Relaxed structures from a DFT study of the gas-phase ligand exchange Nb(CH3O)5 + AlH3 → NbH(CH3O)4 + AlH2(CH3O)

They can include metastable forms and fragments. Learned potentials proposed many of the starting structures.

A free molecule (5 C, 15 H, 1 Nb and 5 O atoms, singlet), relaxed in ωB97X-D3(BJ):
26
pbc="F F F"
Nb -0.011 0.313 0.27
C -2.901 1.387 -0.208
H -2.663 1.586 -1.268
H -3.613 0.543 -0.156
H -3.387 2.278 0.226
O -1.728 1.093 0.495
C 0.692 0.734 -2.682
H 1.686 0.349 -2.398
H 0.817 1.725 -3.151
H 0.246 0.052 -3.427
O -0.153 0.843 -1.562
C 2.224 1.503 1.988
H 2.88 0.776 1.481
H 2.22 1.294 3.071
H 2.617 2.521 1.827
O 0.91 1.419 1.483
C 1.952 -1.963 -0.556
H 1.284 -2.708 -0.087
H 1.895 -2.08 -1.654
H 2.99 -2.164 -0.241
O 1.572 -0.672 -0.171
C -1.954 -1.775 1.36
H -1.823 -2.479 2.2
H -2.506 -2.294 0.557
H -2.555 -0.918 1.707
O -0.69 -1.361 0.896

A free molecule (4 C, 13 H, 1 Nb and 4 O atoms, singlet), relaxed in ωB97X-D3(BJ):
22
pbc="F F F"
Nb -0.01 -0.235 0.406
C -1.082 2 -1.555
H -1.583 1.69 -2.489
H -1.852 2.301 -0.825
H -0.443 2.872 -1.777
O -0.307 0.948 -1.049
C -0.934 -1.151 3.284
H -1.374 -2.157 3.388
H -1.744 -0.402 3.318
H -0.25 -0.976 4.132
O -0.232 -1.059 2.076
C 2.668 1.155 -0.048
H 3.134 1.929 0.583
H 3.461 0.482 -0.416
H 2.181 1.64 -0.912
O 1.731 0.43 0.716
C -0.396 -2.039 -2.024
H 0.512 -2.592 -2.319
H -0.452 -1.105 -2.61
H -1.274 -2.663 -2.258
O -0.372 -1.766 -0.642
H -1.382 0.697 1.021

The products' complex (1 Al, 5 C, 18 H, 1 Nb and 5 O atoms, singlet), relaxed in ωB97X-D3(BJ):
30
pbc="F F F"
Nb 0.072 0.377 -0.511
C -2.671 1.507 -1.725
H -2.931 2.574 -1.625
H -3.414 0.902 -1.182
H -2.7 1.232 -2.792
O -1.389 1.282 -1.206
C -2.157 0.553 1.718
H -2.698 -0.272 1.224
H -2.525 1.514 1.328
H -2.359 0.514 2.801
O -0.761 0.448 1.484
C 1.908 2.04 1.361
H 2.595 1.229 1.657
H 2.487 2.965 1.209
H 1.184 2.197 2.178
O 1.241 1.707 0.171
C 1.163 -1.14 -3.115
H 1.043 -2.193 -2.814
H 0.473 -0.929 -3.95
H 2.198 -0.978 -3.459
O 0.884 -0.291 -2.037
C 1.771 -2.163 0.284
H 2.28 -2.69 1.107
H 2.506 -1.965 -0.511
H 0.969 -2.808 -0.114
O 1.238 -0.934 0.754
Al 0.192 -0.91 2.253
H -0.915 -1.114 -0.391
H 1.001 -0.415 3.534
H -0.684 -2.239 2.37

An intermediate (1 Al, 5 C, 18 H, 1 Nb and 5 O atoms, singlet), relaxed in ωB97X-D3(BJ):
30
pbc="F F F"
Nb -0.023 0.132 0.478
C -3.062 0.972 0.079
H -3.043 1.534 -0.87
H -3.506 -0.019 -0.113
H -3.687 1.514 0.807
O -1.76 0.841 0.585
C 1.123 1.543 -2.078
H 1.993 0.87 -1.997
H 1.331 2.474 -1.528
H 0.952 1.786 -3.138
O -0.038 0.929 -1.531
C 2.371 1.825 1.349
H 2.99 1.037 0.886
H 2.591 1.867 2.429
H 2.626 2.8 0.901
O 1.002 1.556 1.155
C 1.823 -2.227 -0.298
H 1.44 -2.849 0.53
H 1.393 -2.585 -1.248
H 2.92 -2.33 -0.346
O 1.486 -0.88 -0.081
C -1.46 -1.511 2.635
H -1.184 -1.568 3.701
H -1.774 -2.513 2.298
H -2.306 -0.811 2.52
O -0.352 -1.076 1.886
Al -0.825 -0.535 -2.278
H -2.277 -0.23 -2.85
H 0.227 -1.353 -3.149
H -0.971 -1.195 -0.732
